Relaxed crystal structures

Nb2Cr3Si (P63/mmc), relaxed in r2SCAN:
{"group": "P6_3/mmc", "cell": {"a": 4.83, "c": 8.124}, "sites": [["Nb", "4f", "1/3", "2/3", 0.0647], ["Cr", "6h", 0.8281, 0.6562, 0.25], ["Si", "2a", 0, 0, 0]]}

Nb4V3Cr3Si2 (P-6m2), relaxed in r2SCAN:
{"group": "P-6m2", "cell": {"a": 4.861, "c": 8.298}, "sites": [["Nb", "2h", "1/3", "2/3", 0.1806], ["Nb", "2i", "2/3", "1/3", 0.3061], ["Cr", "3j", 0.8285, 0.1715, 0], ["V", "3k", 0.1699, 0.8301, 0.5], ["Si", "2g", 0, 0, 0.244]]}

BaNb16V9Cr12Si8 (P-6m2), relaxed in r2SCAN:
{"group": "P-6m2", "cell": {"a": 4.843, "c": 34.864}, "sites": [["V", "3j", 0.1699, 0.8301, 0], ["Nb", "2i", "2/3", "1/3", 0.0463], ["Si", "2g", 0, 0, 0.0609], ["Nb", "2h", "1/3", "2/3", 0.0761], ["Cr", "6n", 0.8284, 0.1716, 0.1192], ["Nb", "2h", "1/3", "2/3", 0.1623], ["Si", "2g", 0, 0, 0.1774], ["Nb", "2i", "2/3", "1/3", 0.1926], ["Cr", "6n", 0.1717, 0.8283, 0.2356], ["Nb", "2i", "2/3", "1/3", 0.2792], ["Si", "2g", 0, 0, 0.2942], ["Nb", "2h", "1/3", "2/3", 0.3084], ["V", "6n", 0.8305, 0.1695, 0.3547], ["Nb", "2h", "1/3", "2/3", 0.3992], ["Si", "2g", 0, 0, 0.4196], ["Nb", "2i", "2/3", "1/3", 0.4237], ["Ba", "1d", "1/3", "2/3", 0.5]]}

CsNb16V9Cr12Si6Sb2 (P-6m2), relaxed in r2SCAN:
{"group": "P-6m2", "cell": {"a": 4.875, "c": 36.03}, "sites": [["V", "3j", 0.17, 0.83, 0], ["Nb", "2i", "2/3", "1/3", 0.0446], ["Si", "2g", 0, 0, 0.0588], ["Nb", "2h", "1/3", "2/3", 0.0733], ["Cr", "6n", 0.828, 0.172, 0.1149], ["Nb", "2h", "1/3", "2/3", 0.1565], ["Si", "2g", 0, 0, 0.1709], ["Nb", "2i", "2/3", "1/3", 0.1856], ["Cr", "6n", 0.1721, 0.8279, 0.227], ["Nb", "2i", "2/3", "1/3", 0.269], ["Si", "2g", 0, 0, 0.2835], ["Nb", "2h", "1/3", "2/3", 0.2972], ["V", "6n", 0.8298, 0.1702, 0.3415], ["Nb", "2h", "1/3", "2/3", 0.3847], ["Sb", "2g", 0, 0, 0.4129], ["Nb", "2i", "2/3", "1/3", 0.4077], ["Cs", "1d", "1/3", "2/3", 0.5]]}

CsNb16V9Cr12Si6Bi2 (P-6m2), relaxed in r2SCAN:
{"group": "P-6m2", "cell": {"a": 4.882, "c": 36.269}, "sites": [["V", "3j", 0.1701, 0.8299, 0], ["Nb", "2i", "2/3", "1/3", 0.0443], ["Si", "2g", 0, 0, 0.0583], ["Nb", "2h", "1/3", "2/3", 0.0727], ["Cr", "6n", 0.8279, 0.1721, 0.114], ["Nb", "2h", "1/3", "2/3", 0.1553], ["Si", "2g", 0, 0, 0.1697], ["Nb", "2i", "2/3", "1/3", 0.1842], ["Cr", "6n", 0.1722, 0.8278, 0.2253], ["Nb", "2i", "2/3", "1/3", 0.267], ["Si", "2g", 0, 0, 0.2814], ["Nb", "2h", "1/3", "2/3", 0.295], ["V", "6n", 0.8298, 0.1702, 0.339], ["Nb", "2h", "1/3", "2/3", 0.3815], ["Bi", "2g", 0, 0, 0.4158], ["Nb", "2i", "2/3", "1/3", 0.4042], ["Cs", "1d", "1/3", "2/3", 0.5]]}

CsNb16V9Cr12Si6Te2 (P-6m2), relaxed in r2SCAN:
{"group": "P-6m2", "cell": {"a": 4.872, "c": 35.95}, "sites": [["V", "3j", 0.1699, 0.8301, 0], ["Nb", "2i", "2/3", "1/3", 0.0447], ["Si", "2g", 0, 0, 0.0589], ["Nb", "2h", "1/3", "2/3", 0.0735], ["Cr", "6n", 0.8281, 0.1719, 0.1152], ["Nb", "2h", "1/3", "2/3", 0.1569], ["Si", "2g", 0, 0, 0.1714], ["Nb", "2i", "2/3", "1/3", 0.186], ["Cr", "6n", 0.172, 0.828, 0.2276], ["Nb", "2i", "2/3", "1/3", 0.2695], ["Si", "2g", 0, 0, 0.2841], ["Nb", "2h", "1/3", "2/3", 0.298], ["V", "6n", 0.8306, 0.1694, 0.3425], ["Nb", "2h", "1/3", "2/3", 0.3847], ["Te", "2g", 0, 0, 0.4153], ["Nb", "2i", "2/3", "1/3", 0.4081], ["Cs", "1d", "1/3", "2/3", 0.5]]}

CsZr2Nb14V9Cr12Si6Te2 (P-6m2), relaxed in r2SCAN:
{"group": "P-6m2", "cell": {"a": 4.891, "c": 36.389}, "sites": [["V", "3j", 0.1702, 0.8298, 0], ["Nb", "2i", "2/3", "1/3", 0.044], ["Si", "2g", 0, 0, 0.058], ["Nb", "2h", "1/3", "2/3", 0.0723], ["Cr", "6n", 0.8278, 0.1722, 0.1135], ["Nb", "2h", "1/3", "2/3", 0.1545], ["Si", "2g", 0, 0, 0.1688], ["Nb", "2i", "2/3", "1/3", 0.1832], ["Cr", "6n", 0.1724, 0.8276, 0.2242], ["Nb", "2i", "2/3", "1/3", 0.2656], ["Si", "2g", 0, 0, 0.28], ["Nb", "2h", "1/3", "2/3", 0.2935], ["V", "6n", 0.8288, 0.1712, 0.3375], ["Nb", "2h", "1/3", "2/3", 0.3789], ["Te", "2g", 0, 0, 0.4065], ["Zr", "2i", "2/3", "1/3", 0.4081], ["Cs", "1d", "1/3", "2/3", 0.5]]}

CsNb14V9Mo2Cr12Si6Te2 (P-6m2), relaxed in r2SCAN:
{"group": "P-6m2", "cell": {"a": 4.859, "c": 35.754}, "sites": [["V", "3j", 0.17, 0.83, 0], ["Nb", "2i", "2/3", "1/3", 0.0451], ["Si", "2g", 0, 0, 0.0593], ["Nb", "2h", "1/3", "2/3", 0.0741], ["Cr", "6n", 0.8283, 0.1717, 0.116], ["Nb", "2h", "1/3", "2/3", 0.158], ["Si", "2g", 0, 0, 0.1726], ["Nb", "2i", "2/3", "1/3", 0.1872], ["Cr", "6n", 0.1718, 0.8282, 0.2292], ["Nb", "2i", "2/3", "1/3", 0.2713], ["Si", "2g", 0, 0, 0.2861], ["Nb", "2h", "1/3", "2/3", 0.3003], ["V", "6n", 0.8318, 0.1682, 0.3451], ["Nb", "2h", "1/3", "2/3", 0.387], ["Te", "2g", 0, 0, 0.4188], ["Mo", "2i", "2/3", "1/3", 0.408], ["Cs", "1d", "1/3", "2/3", 0.5]]}

CsNb18V12Mo2Cr15Si8Te2 (P-6m2), relaxed in r2SCAN:
{"group": "P-6m2", "cell": {"a": 4.86, "c": 44.037}, "sites": [["Cr", "3j", 0.8283, 0.1717, 0], ["Nb", "2h", "1/3", "2/3", 0.034], ["Si", "2g", 0, 0, 0.0459], ["Nb", "2i", "2/3", "1/3", 0.0577], ["V", "6n", 0.17, 0.83, 0.0942], ["Nb", "2i", "2/3", "1/3", 0.1308], ["Si", "2g", 0, 0, 0.1423], ["Nb", "2h", "1/3", "2/3", 0.1543], ["Cr", "6n", 0.8282, 0.1718, 0.1883], ["Nb", "2h", "1/3", "2/3", 0.2224], ["Si", "2g", 0, 0, 0.2342], ["Nb", "2i", "2/3", "1/3", 0.2462], ["Cr", "6n", 0.1719, 0.8281, 0.2802], ["Nb", "2i", "2/3", "1/3", 0.3144], ["Si", "2g", 0, 0, 0.3264], ["Nb", "2h", "1/3", "2/3", 0.338], ["V", "6n", 0.8318, 0.1682, 0.3743], ["Nb", "2h", "1/3", "2/3", 0.4083], ["Te", "2g", 0, 0, 0.4341], ["Mo", "2i", "2/3", "1/3", 0.4253], ["Cs", "1d", "1/3", "2/3", 0.5]]}
